Relaxed point defects in SrLaGaO4 (P212121)

Each is one defect in a periodic cell, named by the atoms that it adds and removes. Nearby atoms may have rearranged, and its site needn't be the most stable one. Unless it was free, the lattice is the bulk crystal's, which may come from another functional.

Sr in place of one O atom (Ga16La16O63Sr17, charge -1, atomic moments summing to 0.5 μB), loosely relaxed in r2SCAN:
112
Lattice="0 7.1571 -9.888 0 7.1571 9.888 11.7372 7.1571 0" pbc="T T T"
Sr 5.816 11.183 -9.199
Ga 11.592 14.572 -9.033
La 2.973 8.93 -8.028
O 10.434 14.117 -7.656
O 7.269 10.509 -7.109
O 4.573 10.215 -6.888
La 8.746 12.567 -6.929
Ga 5.974 11.012 -5.795
O 2.734 7.741 -5.72
Sr 0.174 7.775 -5.729
O 8.738 15.124 -5.554
O 6.979 12.56 -5.255
O 0.946 5.377 -5.17
O 4.429 11.915 -4.922
O 9.727 12.489 -4.601
Sr 3.697 9.592 -4.484
O 6.212 9.771 -4.348
O 11.603 16.93 -4.271
Sr 8.917 10.181 -4.219
Ga 2.898 6.777 -4.118
Ga 8.875 14.037 -4.059
Sr 2.454 12.091 -3.464
O 4.294 7.519 -3.058
O 7.346 14.347 -3.065
O 4.273 14.488 -3.092
O 1.479 7.149 -3.014
La 5.855 12.456 -3.023
O 7.286 7.134 -2.884
La 11.531 12.514 -2.892
O 10.119 14.552 -2.751
O 4.103 10.696 -2.172
La 5.896 16.078 -2.146
La 0.044 1.757 -1.989
La 0.064 8.905 -1.981
O 10.129 10.75 -2.008
O 10.028 17.79 -1.996
O 1.417 4.001 -1.866
La 5.957 8.887 -1.931
O 7.265 11.052 -1.835
O 1.184 11.194 -1.583
Ga 2.859 3.333 -0.885
Sr 2.73 6.55 -0.785
Ga 2.801 10.494 -0.844
Ga 8.743 10.493 -0.839
Sr 8.616 13.749 -0.774
Ga 8.625 17.618 -0.847
Sr 8.478 6.566 -0.672
O 5.838 13.487 -0.705
Sr 3.149 13.848 -0.707
O 5.662 6.348 -0.573
O 2.125 1.693 -0.498
O 0.07 6.339 -0.522
O 2.148 8.849 -0.355
O 8.031 8.886 -0.298
O 7.896 16.012 -0.299
O 4.969 16.119 0.125
O 5.098 9.044 0.37
O 10.986 9.096 0.383
O 10.935 16.177 0.379
O 3.273 11.597 0.541
O 3.138 4.361 0.629
O 8.98 11.604 0.635
O 8.918 18.692 0.64
Sr 11.571 18.518 0.723
Sr 5.839 11.338 0.823
Ga 5.864 14.62 0.765
Sr 11.61 11.356 0.949
Ga 5.726 7.394 0.954
Ga 11.735 14.599 0.963
O 1.49 14.08 1.538
O 7.344 7.08 1.815
O 7.363 14.234 1.775
O 4.521 14.063 1.948
O 1.52 7.118 1.993
La 8.977 9.022 2.015
La 3.065 9.075 2.03
La 8.962 16.166 1.991
O 10.42 14.09 2.203
O 4.521 6.963 2.314
O 1.322 10.687 2.614
O 1.321 3.133 2.754
La 2.991 5.179 2.95
O 7.352 10.49 2.86
O 4.56 10.821 2.946
La 2.898 12.579 2.868
La 8.789 12.572 3.011
O 10.277 17.826 3.145
O 10.299 10.673 3.212
Sr 6.096 14.917 3.915
Ga 0.128 11.001 4.026
Ga 6.003 11.008 4.054
Ga 0.282 3.958 4.237
Sr 6.174 7.703 4.17
Sr 0.211 7.663 4.255
O 8.613 15.152 4.289
O 2.734 8.854 4.357
O 6.673 12.666 4.57
O 3.826 12.447 5.241
Ga 3.003 7.291 5.288
O 9.442 12.513 5.439
O 0.043 9.917 5.545
O 6.129 9.908 5.541
Sr 9.05 10.1 5.588
Ga 8.693 14.156 5.835
Sr 2.652 10.538 5.901
O 1.203 7.101 6.738
La 5.712 12.495 6.885
O 10.034 14.825 6.926
La 11.17 12.616 7.14
O 4.247 10.756 7.824
O 7.142 11.134 8.161
O 11.137 13.536 9.277

Sr in place of one La atom (Ga16La15O64Sr17, charge -1), loosely relaxed in r2SCAN:
112
Lattice="0 7.1571 -9.888 0 7.1571 9.888 11.7372 7.1571 0" pbc="T T T"
Ga 11.665 14.548 -8.988
O 1.452 7.154 -7.972
La 3.044 8.995 -7.915
O 10.354 14.048 -7.761
O 7.246 10.44 -7.042
O 4.42 10.72 -6.868
La 8.694 12.557 -6.931
Ga 5.929 10.967 -5.833
Sr 0.189 7.746 -5.711
O 2.863 8.041 -5.528
O 8.721 15.185 -5.541
O 0.782 5.436 -5.304
O 6.639 12.589 -5.303
O 9.566 12.442 -4.617
O 3.717 12.451 -4.601
O 11.677 17.073 -4.37
O 5.776 9.868 -4.35
Ga 3.011 6.917 -4.055
Sr 8.995 10.149 -4.14
Sr 3.069 10.171 -4.095
Ga 8.864 14.065 -4.065
O 7.324 14.337 -3.068
O 1.503 7.132 -3.039
O 7.355 7.167 -3.044
La 5.758 12.467 -2.961
La 11.621 12.52 -2.958
O 4.331 7.428 -2.834
O 10.156 14.548 -2.839
O 4.309 14.573 -2.833
O 1.539 3.846 -2.116
O 7.427 10.999 -2.131
O 1.625 11.145 -2.086
La 0.111 1.739 -1.985
Sr 0.118 8.919 -1.972
La 5.981 8.897 -1.977
La 5.969 16.053 -1.986
O 4.416 10.751 -1.882
O 10.257 10.751 -1.905
O 10.235 18.005 -1.868
Ga 2.859 3.352 -0.898
Ga 2.878 10.522 -0.874
Ga 8.731 10.501 -0.897
Ga 8.725 17.657 -0.883
Sr 2.697 6.613 -0.82
Sr 8.653 6.568 -0.82
Sr 2.723 13.723 -0.833
Sr 8.669 13.765 -0.83
O 0.059 6.248 -0.57
O 5.972 6.29 -0.598
O 0.072 13.456 -0.586
O 5.952 13.456 -0.602
O 2.157 1.728 -0.354
O 8.033 8.872 -0.364
O 7.997 16.041 -0.351
O 2.179 8.921 -0.305
O 10.95 9.005 0.348
O 5.115 9.011 0.359
O 5.085 16.17 0.352
O 10.891 16.151 0.413
O 3.025 4.459 0.576
O 3.05 11.629 0.61
O 8.863 11.606 0.583
O 8.833 18.756 0.612
Sr 5.714 4.15 0.797
Sr 5.704 11.318 0.8
Sr 11.551 11.304 0.804
Sr 11.562 18.416 0.756
Ga 5.81 7.385 0.888
Ga 11.654 14.547 0.881
Ga 5.8 14.55 0.885
O 1.456 7.142 1.885
O 7.331 7.135 1.906
O 7.319 14.288 1.906
La 3.054 8.995 1.979
La 8.917 8.99 1.978
La 8.927 16.143 1.984
O 4.5 6.882 2.114
O 10.364 14 2.126
O 4.491 14.052 2.118
O 1.385 3.319 2.802
O 7.244 10.447 2.832
O 1.388 10.464 2.83
La 2.825 5.419 2.941
O 4.419 10.725 3.034
O 10.291 10.714 3.021
La 2.817 12.58 2.957
La 8.69 12.554 2.959
O 10.29 17.871 3.031
Ga 0.078 3.835 4.032
Ga 0.069 10.979 4.049
Sr 0.182 7.738 4.121
Sr 6.056 7.738 4.135
Ga 5.937 10.969 4.056
Sr 6.037 14.887 4.137
O 2.866 8.02 4.344
O 8.721 15.171 4.347
O 0.801 5.45 4.568
O 6.648 12.589 4.589
O 9.584 12.447 5.28
O 3.731 12.462 5.278
O 5.766 9.868 5.535
O 11.658 17.022 5.526
Sr 3.093 10.168 5.745
Ga 3.001 6.913 5.824
Sr 9.054 10.132 5.794
Ga 8.875 14.063 5.825
O 1.473 7.194 6.824
La 5.754 12.469 6.926
La 11.64 12.453 6.925
O 10.185 14.586 7.041
O 7.401 10.998 7.78
O 4.378 10.747 7.967

Sr in place of one Ga atom (Ga15La16O64Sr17, charge -1), relaxed in r2SCAN:
112
Lattice="0 7.1571 -9.888 0 7.1571 9.888 11.7372 7.1571 0" pbc="T T T"
Ga 11.654 14.5 -8.971
O 1.439 7.176 -7.954
La 3.017 9.053 -7.858
O 10.359 13.977 -7.742
O 7.267 10.386 -7.037
O 4.475 10.729 -6.893
La 8.682 12.531 -6.928
Ga 5.961 10.946 -5.827
Sr 0.054 7.644 -5.719
O 2.782 8.088 -5.505
O 8.706 15.146 -5.516
O 0.852 5.415 -5.26
O 6.78 12.508 -5.263
O 3.964 12.502 -4.666
O 9.688 12.474 -4.629
O 5.753 9.801 -4.385
Sr 3.211 10.203 -4.152
Sr 8.997 10.17 -4.162
O 11.358 16.662 -4.19
Ga 2.976 6.937 -4.064
Ga 8.882 14.041 -4.04
O 7.394 7.12 -3.087
O 1.49 7.135 -2.989
La 5.749 12.492 -2.97
O 7.342 14.332 -3.047
O 4.313 7.439 -2.853
La 11.637 12.467 -2.911
O 4.306 14.571 -2.915
O 10.115 14.434 -2.686
O 1.592 10.96 -2.253
O 7.42 10.933 -2.25
O 1.572 3.861 -2.101
La 0.058 8.872 -2.015
La 5.992 8.871 -2.021
La 5.934 16.029 -2.03
La 0.135 1.78 -1.947
O 4.405 10.75 -1.905
O 10.244 10.775 -1.836
O 10.276 17.981 -1.789
Ga 2.909 3.411 -0.875
Ga 8.658 10.511 -0.925
Ga 2.844 10.554 -0.921
Ga 8.713 17.663 -0.858
Sr 8.628 6.573 -0.822
Sr 2.777 6.685 -0.801
Sr 8.583 13.808 -0.795
Sr 2.966 13.932 -0.742
O 5.972 6.293 -0.636
O 5.847 13.479 -0.607
O 0.143 6.221 -0.548
O 0.066 13.354 -0.527
O 7.972 8.872 -0.389
O 2.089 1.864 -0.256
O 2.084 8.983 -0.31
O 7.919 16.088 -0.308
O 10.878 8.896 0.299
O 5.061 8.986 0.288
O 4.982 16.131 0.29
O 10.85 16.062 0.382
O 3.251 4.592 0.492
O 3 11.681 0.543
O 8.559 11.695 0.479
O 8.827 18.756 0.629
Sr 5.788 4.095 0.762
Sr 11.574 11.199 0.753
Sr 5.707 11.291 0.754
Sr 11.557 18.356 0.816
Ga 5.799 7.385 0.855
Ga 11.661 14.479 0.913
Ga 5.774 14.572 0.896
O 7.289 7.021 1.879
O 1.471 7.187 1.92
O 7.309 14.297 1.877
La 8.847 8.908 1.962
La 3.06 9.029 1.984
La 8.925 16.099 2.021
O 4.508 6.977 2.125
O 10.404 13.921 2.179
O 4.5 14.061 2.155
O 1.506 3.531 2.588
O 10.074 10.671 2.689
O 7.166 10.392 2.758
O 1.36 10.461 2.833
La 2.913 5.449 2.906
La 8.614 12.48 2.851
La 2.817 12.598 2.945
O 4.394 10.766 3.012
O 10.296 17.827 3.065
Ga 5.925 10.929 4.027
Sr 0.244 7.826 4.105
Ga 0.072 10.999 4.078
Sr 5.92 7.624 4.212
Sr 11.671 11.213 4.212
Sr 6.075 14.834 4.15
O 2.921 8.106 4.375
O 8.743 15.177 4.354
O 6.714 12.512 4.592
O 1.305 5.809 4.922
O 9.721 12.436 5.233
O 3.754 12.506 5.258
O 5.818 9.84 5.515
O 11.677 17.047 5.564
Sr 3.086 10.167 5.748
Ga 2.865 6.819 5.769
Sr 8.88 10.139 5.794
Ga 8.938 14.034 5.795
La 5.749 12.473 6.908
O 1.59 7.28 7.111
La 11.709 12.586 7.127
O 10.213 14.582 7.053
O 7.427 11.015 7.771
O 4.387 10.713 7.903

La in place of one O atom (Ga16La17O63Sr16, charge +1), loosely relaxed in r2SCAN:
112
Lattice="0 7.1571 -9.888 0 7.1571 9.888 11.7372 7.1571 0" pbc="T T T"
Sr 5.865 11.155 -9.183
Ga 11.545 14.55 -8.988
La 2.957 8.929 -8.054
O 10.449 14.092 -7.57
O 7.249 10.492 -7.051
O 4.535 10.228 -6.9
La 8.679 12.567 -6.854
Ga 5.895 11 -5.789
O 2.663 7.69 -5.741
Sr 0.123 7.898 -5.583
O 8.536 15.079 -5.626
O 6.73 12.631 -5.325
O 0.871 5.429 -5.165
O 4.164 11.818 -4.881
Sr 3.616 9.48 -4.48
O 9.554 12.438 -4.484
O 6.175 9.831 -4.302
O 0.925 10.071 -4.17
Sr 9.032 10.076 -4.219
Ga 2.896 6.721 -4.13
Ga 8.895 14.109 -4.094
La 2.254 11.972 -3.534
O 10.44 14.909 -3.401
O 4.372 14.476 -3.247
O 4.357 7.511 -3.147
La 5.866 12.454 -3.034
O 1.57 7.073 -2.918
La 11.522 12.551 -2.917
O 7.503 14.32 -2.918
O 7.368 7.146 -2.849
O 4.025 10.777 -2.21
La 5.916 16.045 -2.112
O 10.091 17.726 -2.052
La 6.005 8.905 -1.973
O 10.151 10.722 -1.953
La 0.055 1.767 -1.937
La 0.167 8.929 -1.944
O 1.383 4.02 -1.803
O 7.227 11.115 -1.659
O 1.232 11.369 -1.433
Ga 2.893 3.357 -0.907
Ga 8.693 17.572 -0.86
Sr 2.918 6.614 -0.815
Ga 2.834 10.52 -0.798
Ga 8.758 10.469 -0.787
O 5.736 13.499 -0.73
Sr 8.538 13.651 -0.658
Sr 3.007 13.784 -0.745
O 5.63 6.33 -0.599
Sr 8.348 6.472 -0.575
O 11.474 13.614 -0.648
O 2.178 1.715 -0.507
O 2.162 8.865 -0.402
O 8.072 8.845 -0.296
O 7.95 15.98 -0.313
O 4.997 16.137 0.154
O 5.072 9.037 0.291
O 10.974 16.245 0.416
O 11.065 9.116 0.461
O 3.189 4.399 0.59
O 3.322 11.561 0.612
O 9.082 11.517 0.737
O 8.917 18.622 0.666
Sr 5.836 11.315 0.808
Sr 11.681 11.411 0.755
Ga 5.798 14.58 0.773
Sr 11.541 18.571 0.795
Ga 5.717 7.41 0.913
Ga 11.666 14.604 0.933
O 1.497 14.012 1.392
O 7.351 14.134 1.706
O 1.511 7.034 1.83
O 7.329 7.036 1.752
La 8.986 8.999 2.046
La 3.031 9.095 2.005
O 4.494 14.118 2.012
La 8.936 16.174 1.982
O 10.413 14.088 2.225
O 4.486 7.012 2.255
O 1.31 10.678 2.659
O 1.403 3.342 2.765
La 2.999 5.245 2.813
O 7.363 10.502 2.876
La 2.883 12.585 2.868
O 4.554 10.77 2.955
La 8.783 12.55 3.034
O 10.232 17.802 3.243
O 10.362 10.402 3.553
Sr 6.084 14.922 3.906
Sr 6.069 7.791 4.12
Ga 0.114 11.024 4.052
Ga 5.986 11.024 4.05
Ga 0.238 4.066 4.156
O 8.564 15.087 4.231
Sr 0.118 7.708 4.276
O 2.781 8.785 4.329
O 6.672 12.68 4.551
O 3.818 12.398 5.222
Ga 3.005 7.243 5.273
O 9.388 12.453 5.471
O 0.109 9.937 5.578
O 6.169 9.948 5.563
Sr 8.821 10.071 5.652
Ga 8.697 14.132 5.798
Sr 2.658 10.492 5.894
O 10.209 14.881 6.613
La 5.743 12.478 6.866
O 1.307 6.93 6.985
La 11.068 12.653 7.215
O 4.272 10.742 7.796
O 7.225 11.116 8.123
O 10.937 13.607 9.288

La in place of one O atom (Ga16La17O63Sr16, charge +5), loosely relaxed in r2SCAN:
112
Lattice="0 7.1571 -9.888 0 7.1571 9.888 11.7372 7.1571 0" pbc="T T T"
Ga 11.703 14.536 -9.03
O 10.288 13.905 -7.984
O 1.367 7.119 -7.865
La 3.007 9.008 -7.871
O 7.193 10.611 -7.255
La 8.612 12.586 -7.004
O 4.431 10.544 -6.605
Ga 6.049 11.044 -5.867
Sr 11.413 14.335 -5.905
Sr 6.1 7.82 -5.665
O 8.827 15.09 -5.61
O 2.352 8.286 -5.353
O 6.676 12.682 -5.326
O 0.876 5.319 -5.24
La 0.813 10.014 -5.002
O 9.688 12.508 -4.702
O 3.72 12.457 -4.508
O 6.215 10.004 -4.319
Ga 2.9 7.008 -4.053
Sr 3.765 10.055 -4.071
Sr 8.943 10.242 -4.141
Ga 8.883 14.058 -4.07
O 4.426 7.704 -3.197
O 7.409 7.188 -3.149
O 7.376 14.411 -3.078
La 5.815 12.564 -2.956
La 11.67 12.416 -2.918
O 10.265 14.53 -2.888
O 1.531 7.091 -2.83
O 4.377 14.628 -2.762
O 1.562 10.559 -2.594
O 10.354 17.712 -2.12
La 0.091 1.752 -1.953
O 1.545 3.811 -2.014
La 5.993 16.136 -1.981
La 6.122 8.901 -1.942
O 10.25 10.77 -1.869
O 7.417 11.19 -1.908
O 4.43 10.789 -1.821
La 0.043 8.612 -1.623
Ga 2.76 10.451 -1.062
Ga 8.803 17.631 -1.053
Sr 8.509 13.687 -0.867
Ga 2.908 3.305 -0.844
Sr 8.592 6.507 -0.825
Ga 8.764 10.499 -0.831
Sr 2.916 13.861 -0.767
O 5.892 6.372 -0.708
Sr 2.873 6.559 -0.736
O 0.196 13.41 -0.598
O 5.86 13.512 -0.575
O 0.131 6.257 -0.462
O 8.061 16.037 -0.476
O 8.074 8.837 -0.416
O 2.066 1.754 -0.251
O 2.096 8.885 -0.309
O 5.056 8.982 0.303
O 4.989 16.21 0.312
O 10.954 8.995 0.388
O 2.778 11.601 0.419
O 9.059 18.638 0.479
Sr 5.469 11.318 0.567
Sr 5.61 4.211 0.725
O 3.01 4.401 0.663
O 10.908 15.882 0.71
Sr 0.144 4.035 0.756
Ga 5.799 7.399 0.844
O 8.826 11.464 0.75
Ga 5.703 14.616 0.9
Sr 11.607 18.39 0.938
Ga 11.703 14.283 1.156
O 7.335 7.175 1.824
O 7.286 14.405 1.828
La 8.923 8.98 1.946
La 8.844 16.289 1.926
O 4.508 6.794 2.034
La 3.052 8.974 1.959
O 1.504 7.111 2.121
O 4.42 14.113 2.168
O 10.651 13.205 2.35
La 8.262 12.567 2.752
O 1.467 3.438 2.898
O 1.378 10.345 2.932
O 4.423 10.764 2.886
La 2.781 12.533 2.943
La 2.936 5.398 3.05
O 7.326 10.331 3.09
O 10.266 17.916 3.062
O 10.51 10.335 3.72
Ga 10.936 12.157 3.838
Ga 5.832 10.981 4.022
Sr 6.018 7.793 4.086
Ga 0.037 10.923 4.102
O 8.75 15.241 4.237
Sr 0.485 7.874 4.366
O 3.025 8.055 4.401
O 6.564 12.618 4.487
O 0.71 5.325 4.809
O 9.519 12.498 5.017
O 3.669 12.59 5.238
Sr 8.58 10.197 5.546
O 5.742 9.969 5.564
O 11.657 17.053 5.635
Ga 8.932 14.151 5.717
Sr 3.066 10.267 5.796
Ga 3.108 6.965 5.896
O 1.528 7.228 6.838
La 5.74 12.556 6.858
O 10.254 14.464 6.984
La 11.682 12.532 7.184
O 7.476 11.145 7.718
O 4.393 10.861 8.024

La in place of one O atom (Ga16La17O63Sr16, charge -1), loosely relaxed in r2SCAN:
112
Lattice="0 7.1571 -9.888 0 7.1571 9.888 11.7372 7.1571 0" pbc="T T T"
Ga 11.728 14.494 -9.181
O 10.247 13.794 -8.26
O 1.327 7.021 -7.959
La 2.874 9.004 -7.808
O 7.157 10.622 -7.219
La 8.571 12.702 -6.924
O 4.337 10.582 -6.634
Sr 11.258 14.277 -6.105
O 8.723 15.027 -6.07
Ga 5.955 11.072 -5.893
Sr 6.088 7.859 -5.697
O 2.525 8.021 -5.402
O 6.57 12.723 -5.388
O 0.907 5.318 -5.246
O 9.742 12.734 -4.603
O 3.734 12.507 -4.525
O 6.109 10.068 -4.34
La 0.769 8.955 -4.219
Sr 8.954 10.413 -4.167
Sr 3.609 10.14 -4.105
Ga 3.069 6.871 -4.005
Ga 9.405 14.467 -3.712
O 4.592 7.726 -3.375
O 7.472 14.524 -3.139
La 5.872 12.627 -3.046
O 7.434 7.134 -2.915
La 11.71 12.4 -2.943
O 4.419 14.687 -2.821
O 1.763 6.919 -2.713
O 1.608 10.641 -2.416
O 7.434 11.164 -2.119
O 10.414 17.658 -2.073
La 0.117 1.667 -2.043
O 1.568 3.698 -2.014
La 6.097 8.938 -1.97
O 10.171 13.873 -1.965
La 6.05 16.149 -1.967
O 10.262 10.701 -1.872
O 4.452 10.808 -1.846
La 11.713 15.625 -1.467
Ga 8.851 17.627 -1.053
Ga 2.825 10.414 -0.975
Ga 8.713 10.558 -0.912
Sr 2.911 13.732 -0.91
Ga 2.916 3.176 -0.829
O 5.611 6.337 -0.77
O 0.202 13.388 -0.768
Sr 8.825 6.573 -0.742
Sr 8.286 13.672 -0.652
Sr 2.898 6.449 -0.576
O 5.719 13.559 -0.56
O 8.073 8.868 -0.498
O 8.063 16.072 -0.421
O 2.104 1.598 -0.275
O 2.217 8.812 -0.27
O 0.443 6.286 -0.149
O 10.959 8.935 0.258
O 4.987 16.263 0.346
O 5.141 9.043 0.351
O 2.871 11.616 0.458
O 9.039 18.646 0.465
O 8.307 11.54 0.61
O 11.058 16.155 0.63
Sr 0.166 3.975 0.704
O 2.899 4.223 0.712
Sr 5.601 11.351 0.661
Sr 5.513 4.249 0.831
Ga 5.675 7.35 0.791
Sr 11.576 18.545 0.854
Ga 5.656 14.659 0.951
Ga 11.697 14.49 1.272
O 7.235 7.021 1.648
O 4.252 6.688 1.79
La 8.878 9.073 1.86
O 7.243 14.437 1.861
La 8.866 16.293 1.918
La 3.055 8.991 2.042
O 4.401 14.184 2.241
O 10.178 14.186 2.244
O 1.383 7.346 2.401
O 10.285 11.05 2.522
O 1.396 10.507 2.802
O 1.316 3.331 2.933
O 4.475 10.849 2.901
La 8.578 12.615 2.87
La 2.783 12.57 2.965
La 2.663 5.384 3.136
O 10.234 17.967 3.127
O 7.327 10.34 3.16
Ga 11.468 10.999 4.008
Ga 0.091 10.916 4.055
Ga 5.874 11.092 4.061
Sr 6.221 7.941 4.169
O 3.393 8.18 4.349
Sr 11.502 14.851 4.324
O 8.669 15.363 4.447
O 0.715 5.549 4.504
O 6.626 12.709 4.543
O 9.525 12.532 5.15
O 3.773 12.449 5.28
Sr 8.722 10.242 5.523
O 5.768 10.06 5.608
O 11.654 17.041 5.574
Ga 3.157 7.055 5.784
Sr 3.131 10.206 5.834
Ga 8.843 14.115 5.82
O 1.597 7.236 6.741
La 0.008 5.225 6.784
La 5.805 12.517 6.908
O 10.306 14.481 6.921
O 7.525 11.078 7.684
O 4.396 10.819 8.067

La in place of one O atom (Ga16La17O63Sr16, charge -3, atomic moments summing to 1.1 μB), loosely relaxed in r2SCAN:
112
Lattice="0 7.1571 -9.888 0 7.1571 9.888 11.7372 7.1571 0" pbc="T T T"
Ga 11.677 14.6 -9.111
O 10.178 13.827 -8.257
O 1.251 7.063 -7.89
La 2.716 9.09 -7.719
O 7.138 10.45 -7.133
La 8.488 12.689 -6.965
O 4.319 10.617 -6.683
Sr 11.128 14.257 -6.027
O 8.63 15.096 -5.985
Ga 5.931 11.014 -5.862
O 2.919 7.969 -5.426
O 6.769 12.558 -5.314
O 0.906 5.375 -5.207
O 4.085 12.661 -4.747
O 9.759 12.804 -4.48
O 6.004 9.955 -4.344
Sr 3.522 10.408 -4.205
Sr 8.952 10.494 -4.21
Ga 3.319 6.699 -4.109
La 1.13 8.688 -3.935
Ga 9.247 14.502 -3.576
O 4.797 7.47 -3.345
La 5.83 12.573 -2.984
O 7.544 7.053 -2.878
O 7.399 14.274 -2.931
O 4.414 14.643 -2.932
O 2.019 6.68 -2.841
La 11.723 12.492 -2.813
O 1.594 10.721 -2.436
O 7.418 11.063 -2.082
La 6.045 16.066 -2.064
La 0.175 1.706 -1.987
O 1.574 3.708 -2.015
La 6.101 8.9 -2.046
O 10.252 10.682 -1.994
O 4.399 10.774 -1.921
O 10.13 13.915 -1.853
La 11.292 15.939 -1.601
O 10.374 18.186 -1.533
Ga 2.79 10.456 -0.998
Ga 8.76 10.45 -0.959
Ga 8.682 17.735 -0.91
Ga 2.932 3.278 -0.799
Sr 8.987 6.592 -0.811
Sr 2.99 13.888 -0.82
O 5.669 6.248 -0.72
O 0.157 13.511 -0.699
Sr 2.909 6.575 -0.617
Sr 8.261 13.63 -0.562
O 8.027 8.811 -0.495
O 5.71 13.46 -0.527
O 0.501 6.262 -0.275
O 2.064 8.902 -0.305
O 8.093 16.077 -0.338
O 2.114 1.721 -0.146
O 5.055 9.004 0.182
O 5.042 16.201 0.227
O 10.877 9.017 0.287
O 2.904 11.66 0.43
O 3.197 4.391 0.634
O 8.741 11.49 0.569
O 8.554 18.796 0.594
Sr 5.606 11.267 0.692
O 10.949 16.21 0.668
Sr 5.68 4.135 0.784
Ga 5.661 7.366 0.752
Sr 11.352 11.359 0.808
Sr 11.478 18.634 0.825
Ga 5.652 14.631 0.933
Ga 11.709 14.538 1.07
O 7.09 7.084 1.819
O 4.254 6.921 1.88
La 8.74 9.017 1.889
O 7.226 14.343 1.872
La 2.959 9.07 2.002
La 8.857 16.208 2.009
O 10.237 13.959 2.05
O 4.344 14.202 2.157
O 1.312 7.382 2.306
O 1.206 3.768 2.531
O 1.301 10.627 2.699
O 7.131 10.526 2.797
O 4.394 10.832 2.832
La 8.614 12.541 2.945
La 2.753 12.608 2.903
La 2.718 5.489 2.973
O 10.088 10.697 2.962
O 10.187 18.035 3.174
Ga 11.725 10.308 3.968
Ga 5.792 11.082 4.016
Ga 0.092 10.965 4.066
Sr 5.854 7.69 4.157
Sr 5.979 14.941 4.163
O 3.225 8.223 4.343
Sr 11.567 14.788 4.268
O 8.717 15.326 4.393
O 6.711 12.628 4.573
O 1.392 5.92 4.911
O 3.944 12.273 5.113
O 9.715 12.604 5.14
Sr 8.763 10.184 5.312
O 0.023 9.812 5.488
O 5.86 9.908 5.456
Ga 2.949 6.939 5.701
Ga 8.919 14.136 5.817
Sr 3.068 10.125 5.87
La 0.058 5.279 6.804
La 5.887 12.437 6.925
O 10.368 14.557 6.906
O 1.717 7.35 7.046
O 7.539 10.945 7.589
O 4.4 10.73 7.958

La in place of one O atom (Ga16La17O63Sr16, charge +2, atomic moments summing to 0.7 μB), relaxed in r2SCAN:
112
Lattice="0 7.1571 -9.888 0 7.1571 9.888 11.7372 7.1571 0" pbc="T T T"
Sr 5.865 11.207 -9.184
Ga 11.563 14.559 -9.01
La 2.967 8.945 -8.062
O 10.433 14.079 -7.627
O 7.273 10.482 -7.078
O 4.536 10.27 -6.856
La 8.697 12.567 -6.868
Ga 5.948 10.998 -5.825
O 2.678 7.71 -5.734
O 8.534 15.055 -5.655
Sr 0.127 7.92 -5.62
O 6.707 12.628 -5.345
O 0.854 5.491 -5.187
O 4.057 11.923 -4.843
Sr 3.682 9.49 -4.52
O 9.547 12.432 -4.487
O 6.179 9.876 -4.306
O 0.874 10.048 -4.169
Sr 9.004 10.09 -4.217
Ga 2.88 6.744 -4.114
Ga 8.897 14.108 -4.108
La 2.205 11.831 -3.509
O 10.434 14.928 -3.434
O 4.371 7.528 -3.165
O 4.399 14.552 -3.245
La 5.854 12.452 -3.035
O 1.566 7.071 -2.881
O 7.395 7.163 -2.853
La 11.535 12.541 -2.932
O 7.487 14.304 -2.943
O 4.014 10.772 -2.2
La 5.962 16.068 -2.084
O 10.085 17.754 -2.069
O 10.142 10.71 -1.951
La 0.053 1.795 -1.928
La 0.141 8.9 -1.929
La 5.998 8.891 -1.947
O 1.385 4.034 -1.772
O 7.218 11.121 -1.658
O 1.242 11.364 -1.405
Ga 2.906 3.347 -0.921
Ga 8.701 17.599 -0.858
Sr 2.93 6.596 -0.799
Ga 2.849 10.498 -0.769
Ga 8.744 10.47 -0.785
O 5.698 13.502 -0.742
Sr 8.579 13.64 -0.686
O 11.328 13.627 -0.686
Sr 3.039 13.746 -0.69
O 5.604 6.389 -0.614
Sr 8.354 6.462 -0.573
O 2.17 8.853 -0.388
O 8.01 15.97 -0.36
O 8.066 8.837 -0.305
O 5.048 16.161 0.185
O 5.068 9.066 0.318
O 11.076 9.126 0.448
O 11.028 16.255 0.439
O 3.238 4.348 0.607
Sr 11.672 11.427 0.743
O 3.316 11.532 0.657
O 9.073 11.502 0.745
O 8.986 18.619 0.675
Sr 5.829 11.322 0.839
Ga 5.82 14.578 0.762
Sr 11.575 18.581 0.818
Ga 5.713 7.433 0.925
Ga 11.655 14.575 0.902
O 1.504 14.022 1.41
O 1.536 6.908 1.663
O 7.323 7.005 1.733
O 7.367 14.133 1.693
La 8.978 8.993 2.03
La 2.996 9.066 2.005
O 4.499 14.101 1.988
La 8.957 16.179 1.957
O 10.429 14.088 2.227
O 4.48 7.036 2.272
O 1.334 10.666 2.725
O 1.411 3.366 2.763
La 2.988 5.273 2.804
O 7.34 10.494 2.867
La 2.879 12.598 2.898
La 8.775 12.551 3.016
O 4.488 10.651 3.089
O 10.244 17.772 3.273
O 10.357 10.397 3.539
Sr 6.109 14.921 3.886
Ga 0.221 4.076 4.126
Ga 5.994 11.004 4.068
Ga 0.105 11.065 4.076
Sr 6.059 7.786 4.152
O 8.58 15.087 4.221
O 2.505 8.52 4.328
Sr 11.735 14.957 4.299
O 6.646 12.682 4.526
O 3.788 12.409 5.243
O 9.375 12.444 5.475
Ga 2.911 7.26 5.558
O 0.131 10.02 5.633
O 6.218 9.965 5.601
Sr 8.866 10.046 5.62
Sr 2.711 10.433 5.808
Ga 8.713 14.137 5.79
O 10.278 14.867 6.544
O 1.449 6.963 6.851
La 5.744 12.497 6.858
La 11.06 12.643 7.182
O 4.267 10.728 7.761
O 7.192 11.182 8.232
O 11.004 13.643 9.224
O 2.205 8.849 9.355
